Relaxed structures: Nb6Mo

In Nb6Mo, every Mo atom was replaced by V, Cr or W. Each began in the structure of Nb6Mo, and the atoms and the lattice relaxed within its symmetry.

Nb6Mo (C2/m), relaxed in N12 (VASP):
{"group": "C2/m", "cell": {"a": 10.2, "b": 3.257, "c": 7.421, "beta": 99.9}, "sites": [["Mo", "2a", 0, 0, 0], ["Nb", "4i", 0.0693, 0.5, 0.7201], ["Nb", "4i", 0.1442, 0, 0.4318], ["Nb", "4i", 0.2079, 0.5, 0.1389]]}

Nb6Mo (C2/m), relaxed in r2SCAN+rVV10 (our DFT code):
{"group": "C2/m", "cell": {"a": 10.355, "b": 3.258, "c": 7.332, "beta": 98.32}, "sites": [["Mo", "2a", 0, 0, 0], ["Nb", "4i", 0.07, 0.5, 0.7205], ["Nb", "4i", 0.1438, 0, 0.4315], ["Nb", "4i", 0.2077, 0.5, 0.1394]]}

Nb6Mo (C2/m), relaxed in HSE06 (our DFT code):
{"group": "C2/m", "cell": {"a": 10.312, "b": 3.252, "c": 7.368, "beta": 99.06}, "sites": [["Mo", "2a", 0, 0, 0], ["Nb", "4i", 0.0694, 0.5, 0.721], ["Nb", "4i", 0.1445, 0, 0.4333], ["Nb", "4i", 0.2056, 0.5, 0.1388]]}

Nb6V (C2/m), relaxed in N12 (VASP):
{"group": "C2/m", "cell": {"a": 9.973, "b": 3.265, "c": 7.511, "beta": 101.8}, "sites": [["Nb", "4i", 0.0705, 0.5, 0.7211], ["Nb", "4i", 0.1426, 0, 0.4279], ["Nb", "4i", 0.2084, 0.5, 0.1376], ["V", "2a", 0, 0, 0]]}

Nb6V (C2/m), relaxed in r2SCAN+rVV10 (our DFT code):
{"group": "C2/m", "cell": {"a": 10.266, "b": 3.255, "c": 7.308, "beta": 98.71}, "sites": [["Nb", "4i", 0.0681, 0.5, 0.7218], ["Nb", "4i", 0.1434, 0, 0.4266], ["Nb", "4i", 0.2105, 0.5, 0.1375], ["V", "2a", 0, 0, 0]]}

Nb6Cr (C2/m), relaxed in N12 (VASP):
{"group": "C2/m", "cell": {"a": 10.054, "b": 3.219, "c": 7.412, "beta": 101.05}, "sites": [["Cr", "2a", 0, 0, 0], ["Nb", "4i", 0.0691, 0.5, 0.7245], ["Nb", "4i", 0.1438, 0, 0.4306], ["Nb", "4i", 0.202, 0.5, 0.1341]]}

Nb6Cr (C2/m), relaxed in r2SCAN+rVV10 (our DFT code):
{"group": "C2/m", "cell": {"a": 10.22, "b": 3.227, "c": 7.291, "beta": 99.11}, "sites": [["Cr", "2a", 0, 0, 0], ["Nb", "4i", 0.0684, 0.5, 0.7263], ["Nb", "4i", 0.1441, 0, 0.431], ["Nb", "4i", 0.2031, 0.5, 0.1353]]}

Nb6W (C2/m), relaxed in N12 (VASP):
{"group": "C2/m", "cell": {"a": 10.208, "b": 3.261, "c": 7.421, "beta": 99.83}, "sites": [["Nb", "4i", 0.0691, 0.5, 0.7195], ["Nb", "4i", 0.1441, 0, 0.4306], ["Nb", "4i", 0.2097, 0.5, 0.1394], ["W", "2a", 0, 0, 0]]}

Nb6W (C2/m), relaxed in r2SCAN+rVV10 (our DFT code):
{"group": "C2/m", "cell": {"a": 10.366, "b": 3.26, "c": 7.329, "beta": 98.17}, "sites": [["Nb", "4i", 0.0697, 0.5, 0.7195], ["Nb", "4i", 0.1438, 0, 0.4294], ["Nb", "4i", 0.2098, 0.5, 0.1396], ["W", "2a", 0, 0, 0]]}

Nb6W (C2/m), relaxed in HSE06 (our DFT code):
{"group": "C2/m", "cell": {"a": 10.377, "b": 3.249, "c": 7.337, "beta": 98.41}, "sites": [["Nb", "4i", 0.0696, 0.5, 0.7197], ["Nb", "4i", 0.1444, 0, 0.4305], ["Nb", "4i", 0.2082, 0.5, 0.1396], ["W", "2a", 0, 0, 0]]}
